Relaxed point defects in CdZnGe2P4 (I-4)

Each is one defect in a periodic cell, named by the atoms that it adds and removes. Nearby atoms may have rearranged, and its site needn't be the most stable one. Unless it was free, the lattice is the bulk crystal's, which may come from another functional.

Co in place of one Ge atom (Cd6CoGe11P24Zn6, atomic moments summing to 0.9 μB), loosely relaxed in r2SCAN:
48
Lattice="2.7972 -8.3916 -5.4084 2.7972 8.3916 -5.4084 8.3916 -2.7972 5.4084" pbc="T T T"
Zn 5.592 -2.817 -8.127
Ge 8.342 -0.029 -8.109
Zn 5.58 2.775 -8.102
P 4.26 -4.289 -6.802
P 6.771 -1.22 -6.81
P 4.381 1.154 -6.792
Ge 5.592 -5.58 -5.396
Cd 2.859 -2.726 -5.365
Cd 8.331 -2.74 -5.441
Co 5.617 0.015 -5.428
Cd 2.852 2.729 -5.433
Cd 8.341 2.729 -5.398
Ge 5.587 5.583 -5.408
P 4.445 -1.182 -4.054
P 4.291 -6.923 -4.005
P 12.487 -4.28 -4.019
P 6.891 -4.235 -3.991
P 9.898 -1.319 -4.016
P 6.747 1.2 -4.027
P 4.301 4.234 -4.005
Zn 8.381 -5.587 -2.697
Ge 5.601 -2.755 -2.7
Ge 11.211 -2.8 -2.714
Zn 2.835 -0.003 -2.708
Zn 8.389 0.017 -2.721
Ge 5.602 2.77 -2.695
Ge 11.19 2.79 -2.704
Zn 8.384 5.588 -2.703
P 9.725 -9.688 -1.42
P 7.039 -7.115 -1.42
P 4.122 -4.085 -1.416
P 9.733 -4.09 -1.403
P 1.484 -1.502 -1.425
P 7.081 -1.492 -1.395
P 4.125 1.506 -1.385
P 9.732 1.48 -1.408
P 7.047 4.1 -1.405
Ge 8.401 -8.381 -0.012
Ge 8.39 -2.81 0.009
Cd 0.005 -0.004 -0.009
Cd 5.59 -0.01 0.017
Ge 8.383 2.792 0
P 9.713 -7.046 1.413
P 7.073 -4.155 1.402
P 4.076 -1.478 1.42
P 9.696 -1.476 1.417
P 7.091 1.467 1.416
Ge 8.4 0.007 2.706

Sb in place of one Ge atom (Cd6Ge11P24SbZn6, charge -1), relaxed in r2SCAN:
48
Lattice="2.7972 -8.3916 -5.4084 2.7972 8.3916 -5.4084 8.3916 -2.7972 5.4084" pbc="T T T"
Zn 5.493 -2.764 -8.097
Ge 8.366 -0.026 -8.106
Zn 5.516 2.796 -8.028
P 4.252 -4.307 -6.758
P 6.927 -1.383 -6.849
P 4.284 1.247 -6.733
Cd 8.392 -2.874 -5.42
Ge 5.728 -0.051 -5.41
Ge 11.163 -0.01 -5.409
Cd 2.831 2.845 -5.41
Ge 5.499 -5.625 -5.276
Cd 2.814 -2.759 -5.346
P 7.301 1.087 -4.173
P 4.151 4.517 -4.083
P 12.476 -4.279 -4.014
P 9.923 -1.408 -4
P 4.336 -1.263 -3.959
P 4.186 -6.94 -3.89
P 6.842 -4.256 -3.948
Sb 5.466 2.549 -2.952
Zn 8.404 -5.573 -2.717
Ge 5.574 -2.774 -2.667
Ge 11.227 -2.828 -2.697
Zn 8.496 -0.151 -2.669
Zn 2.77 0.057 -2.69
Ge 11.149 2.785 -2.73
Zn 8.351 5.552 -2.682
P 7.097 -7.114 -1.475
P 1.42 -1.451 -1.507
P 9.697 -9.696 -1.405
P 9.722 -4.089 -1.384
P 4.066 -4.045 -1.38
P 7.059 -1.498 -1.364
P 9.714 1.472 -1.441
P 7.03 4.008 -1.446
P 3.96 1.403 -1.158
Cd 5.659 -5.546 -0.114
Ge 8.409 -2.776 0.027
Ge 2.719 -2.682 -0.041
Ge 8.396 2.77 -0.031
Cd 11.182 5.589 -0.003
Cd 5.609 -0.014 0.094
P 9.668 -7.07 1.418
P 7.086 -4.112 1.398
P 4.072 -1.485 1.432
P 9.694 -1.403 1.416
P 7.12 1.483 1.429
Ge 8.382 0.01 2.737

Sb in place of one Ge atom (Cd6Ge11P24SbZn6, charge -3), relaxed in r2SCAN:
48
Lattice="2.7972 -8.3916 -5.4084 2.7972 8.3916 -5.4084 8.3916 -2.7972 5.4084" pbc="T T T"
Zn 5.546 -2.759 -8.135
Ge 8.284 0.093 -8.079
P 4.26 1.434 -7.428
P 4.334 -4.388 -6.915
P 6.784 -1.188 -6.821
Cd 2.999 2.809 -5.73
Ge 5.662 -5.629 -5.463
Cd 2.894 -2.896 -5.485
Cd 8.191 -2.723 -5.403
Ge 5.574 5.641 -5.366
Ge 10.96 -0.058 -5.281
Sb 5.219 0.228 -5.272
Cd 8.446 2.822 -5.24
P 4.269 -6.846 -4.069
P 6.978 -4.412 -3.95
P 12.422 -4.211 -4.031
P 4.274 4.263 -4.023
P 9.558 -1.282 -3.872
P 4.392 -1.703 -3.798
P 6.999 1.377 -3.779
Zn 2.781 -5.312 -2.973
Ge 11.045 -2.723 -2.84
Zn 8.514 -5.743 -2.689
Zn 2.925 -0.174 -2.733
Ge 5.62 2.86 -2.668
Zn 8.383 5.751 -2.556
Ge 5.661 -3.082 -2.536
Zn 8.283 -0.026 -2.403
P 7 -7.053 -1.365
P 9.794 -4.152 -1.44
P 1.431 -1.44 -1.357
P 4.199 1.454 -1.439
P 9.623 -9.452 -1.332
P 4.049 -4.219 -1.261
P 9.696 1.582 -1.35
P 7.007 4.211 -1.35
P 7.027 -1.651 -1.232
Cd 11.058 -11.066 -0.046
Ge 8.561 -2.851 0.041
Ge 8.325 2.846 0.021
Cd 5.616 0.001 0.089
P 10.133 -1.587 1.175
P 9.501 -6.892 1.296
P 7.227 1.396 1.421
P 7.105 -3.97 1.511
P 4.027 -1.399 1.489
Ge 8.568 -0.285 2.554
Ge 8.338 -5.514 2.731

Sb in place of one Ge atom (Cd6Ge11P24SbZn6, charge -2, atomic moments summing to 0.4 μB), relaxed in r2SCAN:
48
Lattice="2.7972 -8.3916 -5.4084 2.7972 8.3916 -5.4084 8.3916 -2.7972 5.4084" pbc="T T T"
Cd 5.555 0.09 -10.721
Zn 5.68 -2.74 -8.168
Zn 5.649 2.704 -8.116
P 7.176 -1.19 -7.191
P 4.228 1.269 -6.858
P 4.303 -4.165 -6.816
Cd 8.372 -2.697 -5.573
Sb 5.405 -0.535 -5.472
Ge 5.644 -5.464 -5.425
Cd 8.343 2.573 -5.368
Ge 5.614 5.543 -5.432
Cd 2.834 -2.76 -5.271
P 4.434 -6.883 -4.058
P 9.877 -1.3 -4.081
P 12.483 -4.238 -3.965
P 6.91 -4.117 -4.01
P 6.762 1.143 -4.002
P 4.297 4.244 -4.022
P 3.974 -1.378 -3.461
Ge 5.876 -8.408 -2.976
Zn 8.389 -0.027 -2.763
Ge 5.616 2.772 -2.773
Zn 8.421 -5.478 -2.733
Ge 11.136 -2.774 -2.747
Ge 11.181 2.714 -2.686
Ge 5.521 -2.83 -2.598
Zn 2.552 0.089 -2.385
P 9.748 -9.668 -1.453
P 7.141 -7.057 -1.514
P 7.154 -1.581 -1.451
P 9.769 -4.092 -1.358
P 9.683 1.446 -1.401
P 4.119 1.575 -1.386
P 7.075 4.1 -1.432
P 4.136 -4.226 -1.34
P 1.308 -1.574 -1.255
Cd 5.749 0.062 -0.18
Ge 8.407 -8.375 -0.062
Ge 8.399 -2.847 0.037
Cd 11.185 -0.044 0.001
Ge 8.417 2.843 -0.021
P 4.322 -1.52 1.176
P 9.709 -7.132 1.423
P 7.089 -4.239 1.396
P 7.101 1.534 1.392
P 9.662 -1.468 1.471
Zn 5.638 -2.836 2.654
Ge 8.41 0.088 2.699

Sb in place of one Ge atom (Cd6Ge11P24SbZn6, atomic moments summing to 0.5 μB), relaxed in r2SCAN:
48
Lattice="2.7972 -8.3916 -5.4084 2.7972 8.3916 -5.4084 8.3916 -2.7972 5.4084" pbc="T T T"
Zn 5.557 -2.767 -8.096
Ge 8.386 -0.011 -8.119
Zn 5.554 2.8 -8.085
P 4.273 -4.301 -6.809
P 6.949 -1.348 -6.843
P 4.273 1.265 -6.8
Ge 5.534 -5.614 -5.358
Cd 2.8 -2.794 -5.4
Cd 8.385 -2.795 -5.356
Ge 5.631 -0.061 -5.45
P 7.084 1.154 -4.131
P 4.136 4.438 -4.146
P 6.862 -4.272 -3.985
P 12.507 -4.253 -3.976
P 4.308 -1.319 -4.002
P 9.932 -1.348 -3.99
P 4.248 -6.933 -3.949
Zn 2.768 0.013 -2.751
Sb 5.583 2.768 -2.778
Zn 8.391 -5.585 -2.712
Ge 5.577 -2.799 -2.701
Ge 11.199 -2.815 -2.704
Zn 8.442 -0.079 -2.697
P 1.433 -1.46 -1.485
P 9.735 -9.67 -1.413
P 7.081 -7.11 -1.443
P 4.092 -4.075 -1.404
P 9.717 -4.095 -1.407
P 7.058 -1.51 -1.412
P 9.693 1.507 -1.446
P 4.01 1.391 -1.276
P 7.156 4.171 -1.322
Cd 5.626 -5.576 -0.066
Ge 2.756 -2.72 -0.063
Cd 11.163 -0.003 -0.062
Ge 8.393 -8.389 -0.008
Ge 8.391 -2.793 -0.008
Ge 8.437 2.8 0.022
Cd 5.623 -0.03 0.053
P 9.681 -7.058 1.409
P 7.086 -4.12 1.388
P 4.073 -1.485 1.416
P 9.679 -1.437 1.389
P 7.111 1.486 1.412
Ge 8.367 -5.598 2.676
Zn 5.626 -2.774 2.697
Ge 8.398 0.016 2.702
Cd 8.393 -2.795 5.403

Sb in place of one Ge atom (Cd16Ge31P64SbZn16, charge +1), relaxed in r2SCAN:
128
Lattice="0 -11.1888 -10.8167 -11.1888 0 -10.8167 11.1888 0 -10.8167" pbc="T T T"
P -1.321 -9.907 -28.468
P 1.389 -9.947 -25.725
P -1.389 -6.846 -25.723
P -4.303 -9.861 -25.632
Sb 0 -8.396 -24.338
P -7.068 -9.686 -23.043
P 4.124 -9.685 -23.049
P -4.125 -7.105 -23.048
P 1.555 -7.017 -22.952
P -1.473 -4.085 -23.04
P -1.553 -9.771 -22.948
Ge -8.391 -8.392 -21.631
Ge -2.84 -8.375 -21.585
Ge 2.841 -8.414 -21.586
Ge 8.393 -8.397 -21.634
Cd -0.033 -5.562 -21.601
Ge -2.803 -2.798 -21.622
Ge 2.799 -2.798 -21.629
P -9.687 -9.728 -20.229
P -4.112 -9.735 -20.206
P 1.508 -9.725 -20.206
P 7.095 -9.727 -20.228
P -7.094 -7.063 -20.224
P -1.508 -7.063 -20.205
P 4.114 -7.056 -20.207
P -4.097 -4.136 -20.222
P 1.514 -4.134 -20.218
P -1.496 -1.469 -20.228
Zn -5.601 -8.389 -18.922
Zn -0.002 -8.395 -18.916
Zn 5.605 -8.399 -18.924
Ge -2.804 -5.589 -18.914
Ge 2.8 -5.601 -18.917
Zn -0.004 -2.81 -18.94
P 1.337 -1.317 -17.655
P -6.914 -9.916 -17.644
P -1.326 -9.904 -17.629
P 4.272 -9.897 -17.63
P -9.868 -6.885 -17.648
P -4.268 -6.891 -17.628
P 1.325 -6.887 -17.63
P 6.918 -6.873 -17.643
P -6.923 -4.304 -17.635
P -1.324 -4.304 -17.63
P 4.271 -4.306 -17.635
P -4.266 -1.295 -17.636
Cd -8.35 -8.362 -16.286
Cd 8.352 -8.429 -16.287
Ge -0.013 -0.05 -16.265
Cd -2.793 -8.394 -16.233
Cd 2.795 -8.397 -16.236
Ge -5.591 -5.591 -16.223
Ge -0.001 -5.598 -16.215
Ge 5.591 -5.597 -16.217
Cd -2.801 -2.802 -16.239
Cd 2.798 -2.81 -16.236
Ge -5.597 -0.01 -16.222
Ge 5.6 -0.005 -16.217
P -4.297 -9.86 -14.815
P 1.296 -9.857 -14.813
P -6.883 -6.931 -14.816
P -1.296 -6.93 -14.813
P 4.298 -6.932 -14.816
P -9.895 -4.267 -14.809
P -4.297 -4.264 -14.813
P 1.297 -4.265 -14.815
P 6.883 -4.251 -14.823
P 4.309 -1.351 -14.822
P -6.893 -1.334 -14.812
P -1.295 -1.336 -14.811
Ge -5.585 -8.395 -13.52
Ge 0 -8.395 -13.519
Ge 5.585 -8.397 -13.519
Zn -8.346 -5.558 -13.542
Zn -2.795 -5.596 -13.524
Zn 2.796 -5.6 -13.524
Zn 8.352 -5.557 -13.499
Ge -5.595 -2.799 -13.524
Ge 0.002 -2.808 -13.519
Ge 5.596 -2.802 -13.511
Zn -2.839 -0.041 -13.542
Zn 2.836 -0.05 -13.501
P -1.47 -9.686 -12.228
P -4.12 -7.103 -12.229
P 1.472 -7.104 -12.228
P -7.053 -4.082 -12.219
P -1.472 -4.089 -12.226
P 4.122 -4.095 -12.229
P -9.716 -1.51 -12.227
P -4.134 -1.518 -12.22
P 1.475 -1.518 -12.223
P 7.069 -1.509 -12.229
Cd -5.586 -5.599 -10.834
Cd 0 -5.599 -10.835
Cd 5.592 -5.596 -10.828
Ge -2.797 -2.802 -10.812
Ge 2.806 -2.806 -10.806
Cd -5.6 -0.002 -10.833
Cd 0.036 -0.04 -10.784
Cd 5.598 -0.007 -10.831
P -1.503 -7.061 -9.413
P -4.097 -4.131 -9.41
P 1.499 -4.135 -9.411
P -7.092 -1.469 -9.411
P -1.511 -1.468 -9.4
P 4.096 -1.465 -9.406
Zn -0.001 -8.393 -8.131
Ge -2.796 -5.593 -8.124
Ge 2.802 -5.593 -8.12
Zn -5.595 -2.799 -8.115
Zn 0.008 -2.79 -8.123
Zn 5.593 -2.799 -8.113
Ge -8.391 -0.006 -8.124
Ge -2.799 -0.003 -8.1
Ge 2.806 -0.009 -8.097
Ge 8.386 -0.01 -8.123
P -1.332 -4.284 -6.839
P -4.27 -1.296 -6.817
P 1.327 -1.295 -6.813
Ge 0.014 -5.555 -5.445
Cd -2.795 -2.793 -5.42
Cd 2.8 -2.8 -5.419
Ge 0.003 -0.003 -5.398
P -1.296 -1.337 -3.997
Ge 0 -2.794 -2.701
Zn -2.795 -0.002 -2.706
Zn 2.795 -0.001 -2.706
Cd 0 -0.002 -0.018
